Relaxed structures from a DFT study of P substituting for Ti at the coincidence interface of C54 TiSi2(001) with Ti-terminated TiN(111)

They can include metastable forms and reference structures, such as a clean host or a free molecule. Learned potentials proposed many of the starting structures, and made any amorphous part.

A periodic cell (N57PSi84Ti117), relaxed in r2SCAN with the first 59 atoms held:
259
Lattice="11.873 4.1324 0 2.3153 12.3972 0 -0.4881 -0.3071 22.7451" pbc="T T T"
N 1.489 0.721 18.71
N 5.993 2.881 18.668
N 3.136 3.07 18.7
N 7.623 5.269 18.695
N 4.684 5.479 18.718
N 9.222 7.666 18.739
N 3.45 8.088 18.72
N 10.833 10.036 18.676
N 7.937 10.29 18.726
N 2.166 10.709 18.737
N 12.441 12.46 18.709
N 9.554 12.662 18.678
N 6.671 12.865 18.701
N 11.152 15.067 18.676
N 10.489 5.062 18.759
N 1.853 5.725 18.753
N 12.097 7.457 18.769
N 6.315 7.886 18.763
N 5.061 10.464 18.775
Ti 6.109 4.567 19.762
Ti 10.93 11.698 19.77
Ti 0.026 -0.016 19.913
Ti 4.564 2.109 19.883
Ti 1.655 2.391 19.912
Ti 8.968 4.285 19.94
Ti 7.717 6.919 19.888
Ti 4.81 7.104 19.927
Ti 12.232 9.164 19.925
Ti 9.324 9.356 19.869
Ti 3.497 9.743 19.923
Ti 8.077 11.992 19.931
Ti 5.141 12.143 19.874
Ti 12.467 14.15 19.894
Ti 9.672 14.332 19.906
Ti 3.227 4.673 19.955
Ti 10.572 6.721 20.025
Ti 1.941 7.447 19.95
Ti 6.492 9.552 20.028
Si 1.203 1.204 22.134
Si 3.486 2.709 22.093
Si 8.522 5.519 22.101
Si 6.182 6.657 22.086
Si 1.659 9.376 22.079
Si 10.833 9.557 22.088
Si 8.543 10.79 22.101
Si 3.856 11.013 22.117
Si 8.488 13.602 22.071
Si 10.798 15.091 22.109
Si 3.765 5.577 22.229
Si 1.316 6.602 22.236
Ti 6.071 3.892 22.257
Ti 1.279 3.96 22.319
Ti 10.782 3.991 22.339
Ti 3.899 8.213 22.34
Ti 8.494 8.15 22.325
Ti 6.212 12.269 22.303
Ti 10.915 12.4 22.256
Si 10.831 6.714 22.496
Si 6.184 9.599 22.482
Ti 5.436 2.277 1.524
Ti 12.571 14.669 1.531
Si 3.097 3.688 1.632
Si 7.875 3.675 1.591
Si 5.378 5.016 1.609
Ti 7.816 6.4 1.62
Si 3.048 9.122 1.637
Ti 10.196 10.536 1.602
Si 3.078 11.916 1.618
Si 7.859 11.893 1.648
Si 12.621 11.928 1.597
Si 5.365 13.293 1.602
Si 10.126 13.281 1.581
Ti 0.723 2.251 1.721
Si 10.143 5.047 1.69
Ti 3.063 6.399 1.684
Si 5.493 7.785 1.698
Si 10.188 7.794 1.723
Si 7.82 9.137 1.714
Si 12.514 9.139 1.69
Ti 5.406 10.562 1.699
Si 5.511 3.657 3.746
Si 10.243 11.956 3.734
Si 7.752 13.305 3.728
Si 12.516 13.303 3.739
Si 0.683 0.853 3.815
Ti 3.084 2.283 3.771
Si 0.748 3.675 3.814
Si 10.266 3.656 3.769
Si 3.052 5.009 3.806
Si 7.794 4.994 3.787
Ti 5.469 6.379 3.792
Ti 10.21 6.397 3.834
Si 3.112 7.798 3.784
Si 7.87 7.778 3.809
Si 5.43 9.146 3.795
Si 10.184 9.168 3.792
Ti 3.057 10.545 3.773
Ti 7.833 10.55 3.799
Ti 12.586 10.562 3.776
Si 5.469 11.966 3.789
Ti 10.169 14.676 3.756
Si 4.355 1.663 5.875
Si 6.639 2.982 5.923
Ti 4.289 4.372 5.94
Ti 9.05 4.353 5.938
Si 11.475 5.716 5.941
Si 1.938 5.758 5.933
Si 4.234 7.093 5.888
Ti 1.896 8.512 5.886
Ti 6.64 8.463 5.917
Ti 11.402 8.487 5.915
Si 4.289 9.896 5.878
Si 9.063 9.851 5.897
Si 6.614 11.239 5.888
Si 11.374 11.273 5.882
Ti 4.266 12.633 5.932
Ti 9.016 12.637 5.855
Si 11.437 14.032 5.904
Si 13.713 15.378 5.943
Si 1.884 2.959 5.955
Si 6.701 5.723 5.954
Si 8.973 7.072 5.957
Si 9.061 11.227 7.942
Si 1.985 7.128 8.045
Si 11.36 7.069 8.005
Ti 4.332 8.524 7.968
Si 6.719 9.898 7.992
Si 11.491 9.961 7.977
Si 4.264 11.214 8.046
Ti 6.635 12.652 7.965
Si 9.09 13.982 8.008
Si 1.988 1.595 8.097
Si 4.25 3.022 8.101
Ti 1.902 4.382 8.145
Si 9.077 5.742 8.107
Si 4.227 5.83 8.089
Si 6.59 7.097 8.084
Ti 9.042 8.49 8.095
Si 1.979 9.868 8.067
Ti 11.448 12.621 8.086
Si 11.335 15.353 8.096
Ti 11.455 4.35 8.159
Ti 6.619 4.361 8.173
Si 12.031 8.761 9.944
Si 7.902 11.912 9.899
Ti 0.599 2.146 10.145
Ti 5.585 2.267 10.097
Si 3.128 8.931 10.144
Ti 10.19 10.51 10.121
Ti 5.562 10.588 10.105
Ti 7.751 6.242 10.168
Si 5.611 8.001 10.211
Ti 12.686 14.834 10.162
Si 7.89 3.553 10.32
Si 5.16 5.495 10.298
Si 3.338 11.755 10.339
Si 10.108 13.149 10.337
Si 5.727 13.193 10.332
Si 2.997 3.256 10.408
Si 10.147 5.086 10.37
Si 9.847 7.809 10.427
Si 7.839 9.248 10.362
Si 12.377 12.203 10.415
P 2.148 5.606 10.583
Ti 1.978 7.359 12.435
Ti 12.198 9.109 12.442
Ti 8.064 11.934 12.394
Ti -0.092 0.006 12.545
Ti 4.428 2.143 12.524
Ti 8.982 4.319 12.531
Ti 6.165 4.519 12.47
Ti 3.267 4.764 12.53
Ti 10.586 6.666 12.523
Ti 4.881 7.111 12.477
Ti 6.428 9.496 12.531
Ti 3.551 9.824 12.454
Ti 5.12 12.117 12.54
Ti 9.671 14.375 12.504
Ti 1.625 2.362 12.605
Ti 9.336 9.313 12.595
Ti 10.93 11.727 12.57
Ti 12.537 14.061 12.645
Ti 7.742 6.97 12.659
N 2.977 1.398 13.735
N 7.491 3.604 13.739
N 4.626 3.807 13.691
N 1.724 4.051 13.689
N 6.218 6.198 13.714
N 3.346 6.435 13.683
N 10.722 8.366 13.72
N 4.929 8.802 13.684
N 2.091 9.025 13.683
N 12.349 10.773 13.678
N 9.425 10.999 13.711
N 6.556 11.199 13.681
N 3.64 11.439 13.734
N 11.027 13.386 13.735
N 8.165 13.595 13.679
N 0.106 1.646 13.755
N 9.105 5.992 13.76
N 7.828 8.624 13.767
N 12.662 15.765 13.755
Ti 5.975 2.875 14.908
Ti 7.593 5.266 14.949
Ti 4.727 5.483 14.921
Ti 1.835 5.697 14.918
Ti 12.096 7.452 14.945
Ti 3.439 8.094 14.914
Ti 10.845 10.05 14.92
Ti 7.932 10.273 14.939
Ti 5.05 10.469 14.924
Ti 12.448 12.437 14.942
Ti 9.553 12.658 14.92
Ti 6.669 12.866 14.914
Ti 1.482 0.691 14.958
Ti 3.1 3.084 14.952
Ti 10.472 5.049 14.965
Ti 9.217 7.674 14.986
Ti 6.325 7.88 14.968
Ti 2.19 10.698 14.954
Ti 11.167 15.048 14.958
N -0.015 -0.023 16.237
N 4.483 2.14 16.198
N 1.602 2.373 16.228
N 8.984 4.333 16.225
N 6.091 4.544 16.198
N 3.214 4.766 16.206
N 10.606 6.717 16.237
N 7.718 6.939 16.234
N 4.823 7.153 16.215
N 1.957 7.369 16.208
N 12.217 9.114 16.214
N 9.329 9.328 16.223
N 6.439 9.541 16.231
N 3.568 9.754 16.221
N 10.939 11.716 16.201
N 8.048 11.935 16.207
N 5.181 12.143 16.216
N 12.561 14.111 16.22
N 9.666 14.324 16.202
Ti 2.983 1.426 17.49
Ti 0.113 1.656 17.528
Ti 7.487 3.606 17.464
Ti 4.591 3.824 17.465
Ti 1.725 4.047 17.515
Ti 9.102 5.996 17.52
Ti 6.205 6.218 17.482
Ti 3.339 6.424 17.5
Ti 10.725 8.385 17.51
Ti 7.815 8.6 17.528
Ti 4.948 8.827 17.528
Ti 2.057 9.038 17.493
Ti 12.335 10.778 17.472
Ti 9.437 10.982 17.463
Ti 6.558 11.202 17.511
Ti 3.68 11.431 17.497
Ti 11.06 13.391 17.472
Ti 8.182 13.602 17.47
Ti 12.683 15.784 17.516

A periodic cell (N57PSi84Ti117), relaxed in r2SCAN with the first 59 atoms held:
259
Lattice="11.873 4.1324 0 2.3153 12.3972 0 -0.4881 -0.3071 22.7451" pbc="T T T"
N 1.489 0.721 18.71
N 5.993 2.881 18.668
N 3.136 3.07 18.7
N 7.623 5.269 18.695
N 4.684 5.479 18.718
N 9.222 7.666 18.739
N 3.45 8.088 18.72
N 10.833 10.036 18.676
N 7.937 10.29 18.726
N 2.166 10.709 18.737
N 12.441 12.46 18.709
N 9.554 12.662 18.678
N 6.671 12.865 18.701
N 11.152 15.067 18.676
N 10.489 5.062 18.759
N 1.853 5.725 18.753
N 12.097 7.457 18.769
N 6.315 7.886 18.763
N 5.061 10.464 18.775
Ti 6.109 4.567 19.762
Ti 10.93 11.698 19.77
Ti 0.026 -0.016 19.913
Ti 4.564 2.109 19.883
Ti 1.655 2.391 19.912
Ti 8.968 4.285 19.94
Ti 7.717 6.919 19.888
Ti 4.81 7.104 19.927
Ti 12.232 9.164 19.925
Ti 9.324 9.356 19.869
Ti 3.497 9.743 19.923
Ti 8.077 11.992 19.931
Ti 5.141 12.143 19.874
Ti 12.467 14.15 19.894
Ti 9.672 14.332 19.906
Ti 3.227 4.673 19.955
Ti 10.572 6.721 20.025
Ti 1.941 7.447 19.95
Ti 6.492 9.552 20.028
Si 1.203 1.204 22.134
Si 3.486 2.709 22.093
Si 8.522 5.519 22.101
Si 6.182 6.657 22.086
Si 1.659 9.376 22.079
Si 10.833 9.557 22.088
Si 8.543 10.79 22.101
Si 3.856 11.013 22.117
Si 8.488 13.602 22.071
Si 10.798 15.091 22.109
Si 3.765 5.577 22.229
Si 1.316 6.602 22.236
Ti 6.071 3.892 22.257
Ti 1.279 3.96 22.319
Ti 10.782 3.991 22.339
Ti 3.899 8.213 22.34
Ti 8.494 8.15 22.325
Ti 6.212 12.269 22.303
Ti 10.915 12.4 22.256
Si 10.831 6.714 22.496
Si 6.184 9.599 22.482
Ti 5.407 2.25 1.521
Ti 12.541 14.643 1.535
Si 7.845 3.649 1.594
Si 3.064 3.664 1.626
Si 5.35 4.994 1.605
Ti 7.787 6.371 1.619
Si 3.019 9.095 1.638
Ti 10.164 10.506 1.598
Si 3.047 11.883 1.629
Si 7.83 11.856 1.645
Si 12.594 11.907 1.601
Si 5.335 13.258 1.584
Si 10.1 13.253 1.575
Ti 0.695 2.216 1.717
Si 10.113 5.019 1.688
Ti 3.031 6.376 1.683
Si 5.462 7.755 1.714
Si 10.159 7.762 1.723
Si 7.789 9.1 1.711
Si 12.481 9.114 1.676
Ti 5.377 10.527 1.7
Ti 3.022 2.242 3.738
Si 5.455 3.621 3.744
Si 10.173 11.926 3.731
Si 7.694 13.262 3.713
Si 12.447 13.27 3.741
Ti 10.105 14.645 3.746
Si 0.613 0.816 3.818
Si 0.683 3.641 3.789
Si 10.201 3.628 3.774
Si 2.987 4.98 3.786
Si 7.726 4.961 3.792
Ti 5.394 6.344 3.809
Ti 10.149 6.364 3.835
Si 7.797 7.737 3.811
Si 3.038 7.766 3.798
Si 5.361 9.113 3.805
Si 10.112 9.143 3.784
Ti 2.99 10.506 3.788
Ti 7.765 10.516 3.791
Ti 12.515 10.534 3.771
Si 5.401 11.931 3.787
Si 4.283 1.593 5.843
Si 1.817 2.89 5.884
Si 6.542 2.904 5.94
Ti 4.215 4.302 5.902
Ti 8.959 4.301 5.948
Si 1.844 5.705 5.89
Si 8.895 7.026 5.947
Si 4.165 7.062 5.911
Ti 6.568 8.417 5.925
Ti 11.316 8.428 5.881
Ti 1.799 8.469 5.906
Si 4.209 9.831 5.911
Si 8.965 9.81 5.901
Si 6.521 11.171 5.875
Si 11.271 11.229 5.862
Ti 4.181 12.573 5.941
Ti 8.923 12.586 5.854
Si 11.321 13.988 5.916
Si 13.605 15.32 5.947
Si 6.623 5.671 5.974
Si 11.392 5.68 5.959
Si 11.268 9.862 7.927
Ti 6.489 12.572 7.948
Si 4.18 2.815 7.984
Ti 1.888 4.275 7.997
Si 1.749 7.062 8.009
Si 11.263 7.091 8.025
Ti 4.182 8.448 8.027
Si 6.607 9.85 8.009
Si 8.903 11.189 7.972
Si 1.87 1.577 8.094
Si 4.197 5.726 8.055
Si 8.982 5.702 8.105
Si 6.498 7.059 8.099
Ti 8.923 8.445 8.086
Si 1.855 9.827 8.103
Si 4.125 11.152 8.059
Ti 11.264 12.587 8.077
Si 8.825 13.9 8.072
Si 11.145 15.288 8.095
Ti 6.505 4.271 8.246
Ti 11.332 4.298 8.155
Si 12.374 9.123 9.881
Si 7.799 12.095 9.957
Ti 0.51 2.252 10.117
Ti 2.877 6.312 10.114
Ti 10.136 10.516 10.094
Ti 5.473 10.609 10.111
Ti 7.779 6.386 10.191
Si 5.472 8.033 10.227
Si 2.96 8.958 10.228
Si 5.404 13.32 10.222
Ti 12.473 14.749 10.179
Si 7.982 3.759 10.309
Si 10.109 7.888 10.329
Si 7.815 9.213 10.324
Si 3.251 11.838 10.341
Si 2.565 3.718 10.425
Si 10.191 5.05 10.385
Si 5.268 5.478 10.382
Si 12.467 11.933 10.351
Si 10.234 13.089 10.364
P 5.749 3.088 10.524
Ti 4.505 2.142 12.426
Ti 12.213 9.103 12.371
Ti 8.104 11.868 12.432
Ti 1.673 2.384 12.538
Ti 10.596 6.673 12.509
Ti 4.861 7.097 12.513
Ti 1.994 7.431 12.528
Ti 6.432 9.485 12.502
Ti 3.578 9.857 12.489
Ti 5.165 12.147 12.507
Ti 9.707 14.41 12.451
Ti -0.075 0.029 12.57
Ti 9.009 4.342 12.557
Ti 6.186 4.538 12.572
Ti 3.29 4.808 12.558
Ti 9.348 9.289 12.554
Ti 10.961 11.735 12.565
Ti 7.733 6.95 12.703
Ti 12.571 14.1 12.683
N 8.196 13.589 13.617
N 3.014 1.421 13.703
N 0.134 1.667 13.733
N 4.634 3.803 13.687
N 1.743 4.058 13.678
N 3.349 6.453 13.739
N 10.744 8.375 13.703
N 4.947 8.812 13.704
N 2.12 9.053 13.727
N 12.359 10.77 13.679
N 9.46 10.981 13.7
N 6.572 11.2 13.664
N 3.674 11.465 13.732
N 11.046 13.395 13.728
N 7.517 3.603 13.757
N 9.12 6.002 13.775
N 6.223 6.217 13.763
N 7.836 8.622 13.761
N 12.68 15.781 13.776
Ti 1.502 0.706 14.944
Ti 5.984 2.859 14.908
Ti 3.124 3.09 14.928
Ti 1.842 5.703 14.916
Ti 12.117 7.455 14.922
Ti 3.456 8.108 14.946
Ti 10.851 10.057 14.908
Ti 7.948 10.27 14.931
Ti 5.078 10.493 14.924
Ti 9.562 12.668 14.905
Ti 6.699 12.878 14.883
Ti 10.487 5.062 14.973
Ti 7.612 5.269 14.982
Ti 4.736 5.486 14.954
Ti 9.233 7.679 14.981
Ti 6.332 7.893 14.982
Ti 2.211 10.707 14.972
Ti 12.467 12.45 14.953
Ti 11.18 15.05 14.967
N 0.004 -0.008 16.238
N 4.491 2.14 16.189
N 1.614 2.38 16.216
N 8.999 4.337 16.234
N 6.098 4.538 16.209
N 3.217 4.763 16.209
N 10.619 6.725 16.236
N 7.728 6.944 16.241
N 4.833 7.156 16.231
N 1.962 7.373 16.219
N 12.223 9.115 16.21
N 9.338 9.332 16.22
N 6.449 9.55 16.233
N 3.584 9.768 16.235
N 10.944 11.717 16.195
N 8.058 11.94 16.197
N 5.196 12.155 16.205
N 12.572 14.12 16.229
N 9.674 14.323 16.201
Ti 2.989 1.427 17.479
Ti 0.12 1.661 17.526
Ti 7.491 3.605 17.465
Ti 4.594 3.821 17.469
Ti 1.728 4.044 17.511
Ti 9.108 5.999 17.526
Ti 6.209 6.22 17.492
Ti 3.34 6.424 17.505
Ti 10.73 8.387 17.506
Ti 7.821 8.603 17.529
Ti 4.954 8.831 17.532
Ti 2.059 9.042 17.503
Ti 12.337 10.779 17.474
Ti 9.441 10.983 17.46
Ti 6.564 11.207 17.505
Ti 3.687 11.436 17.501
Ti 11.061 13.391 17.471
Ti 8.186 13.602 17.468
Ti 12.688 15.79 17.519

A periodic cell (N57PSi84Ti117), relaxed in r2SCAN with the first 59 atoms held:
259
Lattice="11.873 4.1324 0 2.3153 12.3972 0 -0.4881 -0.3071 22.7451" pbc="T T T"
N 1.489 0.721 18.71
N 5.993 2.881 18.668
N 3.136 3.07 18.7
N 7.623 5.269 18.695
N 4.684 5.479 18.718
N 9.222 7.666 18.739
N 3.45 8.088 18.72
N 10.833 10.036 18.676
N 7.937 10.29 18.726
N 2.166 10.709 18.737
N 12.441 12.46 18.709
N 9.554 12.662 18.678
N 6.671 12.865 18.701
N 11.152 15.067 18.676
N 10.489 5.062 18.759
N 1.853 5.725 18.753
N 12.097 7.457 18.769
N 6.315 7.886 18.763
N 5.061 10.464 18.775
Ti 6.109 4.567 19.762
Ti 10.93 11.698 19.77
Ti 0.026 -0.016 19.913
Ti 4.564 2.109 19.883
Ti 1.655 2.391 19.912
Ti 8.968 4.285 19.94
Ti 7.717 6.919 19.888
Ti 4.81 7.104 19.927
Ti 12.232 9.164 19.925
Ti 9.324 9.356 19.869
Ti 3.497 9.743 19.923
Ti 8.077 11.992 19.931
Ti 5.141 12.143 19.874
Ti 12.467 14.15 19.894
Ti 9.672 14.332 19.906
Ti 3.227 4.673 19.955
Ti 10.572 6.721 20.025
Ti 1.941 7.447 19.95
Ti 6.492 9.552 20.028
Si 1.203 1.204 22.134
Si 3.486 2.709 22.093
Si 8.522 5.519 22.101
Si 6.182 6.657 22.086
Si 1.659 9.376 22.079
Si 10.833 9.557 22.088
Si 8.543 10.79 22.101
Si 3.856 11.013 22.117
Si 8.488 13.602 22.071
Si 10.798 15.091 22.109
Si 3.765 5.577 22.229
Si 1.316 6.602 22.236
Ti 6.071 3.892 22.257
Ti 1.279 3.96 22.319
Ti 10.782 3.991 22.339
Ti 3.899 8.213 22.34
Ti 8.494 8.15 22.325
Ti 6.212 12.269 22.303
Ti 10.915 12.4 22.256
Si 10.831 6.714 22.496
Si 6.184 9.599 22.482
Ti 5.402 2.234 1.524
Ti 12.537 14.63 1.536
Si 3.058 3.647 1.627
Si 7.837 3.633 1.594
Si 5.348 4.982 1.603
Ti 7.784 6.362 1.617
Si 3.013 9.082 1.639
Ti 10.16 10.495 1.602
Si 3.046 11.871 1.629
Si 12.588 11.893 1.603
Si 5.33 13.245 1.588
Si 10.094 13.238 1.579
Ti 0.689 2.202 1.716
Si 10.108 5.003 1.688
Ti 3.027 6.365 1.683
Si 5.463 7.742 1.709
Si 10.155 7.752 1.726
Si 7.784 9.091 1.713
Si 12.479 9.103 1.675
Ti 5.372 10.514 1.702
Si 7.826 11.845 1.65
Ti 3.027 2.225 3.744
Si 5.45 3.601 3.73
Si 10.174 11.91 3.743
Si 7.693 13.246 3.725
Si 12.449 13.249 3.746
Si 0.617 0.801 3.816
Si 0.672 3.623 3.788
Si 10.208 3.604 3.773
Si 7.741 4.945 3.773
Si 2.986 4.966 3.78
Ti 5.391 6.331 3.804
Ti 10.145 6.348 3.836
Si 3.038 7.75 3.801
Si 7.796 7.727 3.82
Si 5.355 9.091 3.806
Si 10.096 9.126 3.791
Ti 2.995 10.488 3.789
Ti 7.76 10.502 3.799
Ti 12.505 10.517 3.773
Si 5.404 11.918 3.795
Ti 10.11 14.626 3.752
Si 4.259 1.566 5.868
Si 1.8 2.865 5.872
Si 6.556 2.89 5.911
Ti 4.207 4.273 5.887
Ti 8.97 4.269 5.937
Si 6.61 5.62 5.923
Si 1.84 5.673 5.879
Si 4.169 7.04 5.922
Ti 1.806 8.446 5.915
Ti 6.555 8.418 5.935
Ti 11.303 8.408 5.885
Si 4.217 9.806 5.924
Si 8.945 9.795 5.922
Si 6.505 11.159 5.893
Si 11.261 11.187 5.885
Ti 4.169 12.534 5.945
Ti 8.91 12.544 5.87
Si 11.35 13.953 5.914
Si 11.384 5.648 5.957
Si 8.898 7 5.954
Si 13.631 15.295 5.96
Si 4.146 2.892 8.046
Ti 1.813 4.25 7.97
Si 4.13 5.649 7.996
Si 1.723 7.011 7.983
Si 6.614 6.977 7.986
Si 11.22 7.053 8.018
Si 11.24 9.813 7.962
Si 8.882 11.161 8.009
Ti 6.539 12.602 7.98
Si 8.987 13.903 7.995
Si 1.87 1.545 8.069
Ti 6.549 4.249 8.135
Si 9.014 5.638 8.113
Ti 4.17 8.412 8.092
Ti 8.856 8.417 8.101
Si 1.904 9.816 8.111
Si 6.531 9.94 8.065
Si 4.196 11.105 8.089
Ti 11.293 12.537 8.094
Si 11.243 15.265 8.1
Ti 11.397 4.274 8.169
Si 5.242 7.038 9.893
Si 12.366 9.038 9.908
Si 7.642 11.809 10.033
Ti 5.512 2.136 10.087
Ti 0.498 2.239 10.107
Ti 2.797 6.184 10.092
Ti 10.045 10.432 10.126
Ti 7.639 6.105 10.155
Ti 12.479 14.64 10.182
Si 3.16 1.109 10.317
Si 7.805 3.482 10.325
Si 10.143 4.968 10.35
Si 10.1 7.799 10.33
Si 2.671 8.774 10.293
Si 3.543 12.004 10.279
Si 2.704 3.557 10.355
Si 4.954 4.698 10.37
Si 7.86 8.756 10.428
Si 12.345 11.763 10.364
Si 9.985 13.014 10.361
P 5.014 9.27 10.523
Ti 4.853 7.158 12.422
Ti 12.203 9.129 12.388
Ti -0.049 -0.005 12.496
Ti 4.455 2.175 12.536
Ti 8.984 4.318 12.521
Ti 3.28 4.794 12.544
Ti 10.6 6.653 12.512
Ti 1.985 7.415 12.533
Ti 6.46 9.572 12.5
Ti 3.574 9.823 12.489
Ti 8.161 11.986 12.456
Ti 5.168 12.166 12.504
Ti 9.71 14.372 12.501
Ti 1.644 2.38 12.554
Ti 6.188 4.53 12.553
Ti 7.745 6.989 12.63
Ti 9.351 9.308 12.595
Ti 10.953 11.746 12.56
Ti 12.584 14.091 12.686
N 2.992 1.409 13.724
N 0.122 1.645 13.719
N 4.629 3.834 13.715
N 1.731 4.058 13.678
N 9.112 6 13.74
N 6.222 6.234 13.7
N 3.361 6.456 13.711
N 10.741 8.37 13.7
N 4.965 8.832 13.704
N 2.119 9.043 13.744
N 12.351 10.776 13.695
N 9.46 10.997 13.72
N 6.592 11.237 13.654
N 3.68 11.462 13.721
N 11.059 13.4 13.749
N 8.185 13.626 13.697
N 12.686 15.785 13.747
N 7.511 3.6 13.754
N 7.83 8.638 13.763
Ti 1.494 0.712 14.941
Ti 5.987 2.884 14.925
Ti 3.114 3.095 14.945
Ti 7.612 5.282 14.947
Ti 4.737 5.503 14.93
Ti 1.847 5.702 14.915
Ti 12.103 7.457 14.923
Ti 3.466 8.114 14.94
Ti 10.851 10.053 14.919
Ti 7.942 10.287 14.933
Ti 5.083 10.505 14.923
Ti 9.572 12.673 14.928
Ti 6.685 12.873 14.913
Ti 10.483 5.053 14.954
Ti 9.228 7.677 14.971
Ti 6.339 7.89 14.951
Ti 2.213 10.714 14.957
Ti 12.465 12.444 14.96
Ti 11.179 15.064 14.969
N -0.004 -0.009 16.234
N 4.489 2.15 16.202
N 1.607 2.379 16.221
N 8.994 4.343 16.226
N 6.101 4.554 16.205
N 3.221 4.769 16.206
N 10.613 6.723 16.227
N 7.725 6.949 16.23
N 4.84 7.164 16.222
N 1.97 7.375 16.215
N 12.226 9.113 16.209
N 9.336 9.33 16.22
N 6.45 9.551 16.226
N 3.584 9.77 16.227
N 10.948 11.719 16.205
N 8.059 11.943 16.208
N 5.19 12.156 16.214
N 12.576 14.124 16.225
N 9.677 14.331 16.209
Ti 2.986 1.426 17.486
Ti 0.117 1.66 17.525
Ti 7.493 3.611 17.465
Ti 4.593 3.829 17.471
Ti 1.726 4.046 17.511
Ti 9.106 5.999 17.517
Ti 6.21 6.223 17.484
Ti 3.342 6.426 17.502
Ti 10.73 8.386 17.509
Ti 7.82 8.604 17.523
Ti 4.955 8.832 17.527
Ti 2.061 9.044 17.502
Ti 12.339 10.778 17.474
Ti 9.441 10.984 17.464
Ti 6.563 11.206 17.513
Ti 3.687 11.436 17.494
Ti 11.064 13.395 17.476
Ti 8.186 13.606 17.473
Ti 12.688 15.792 17.518
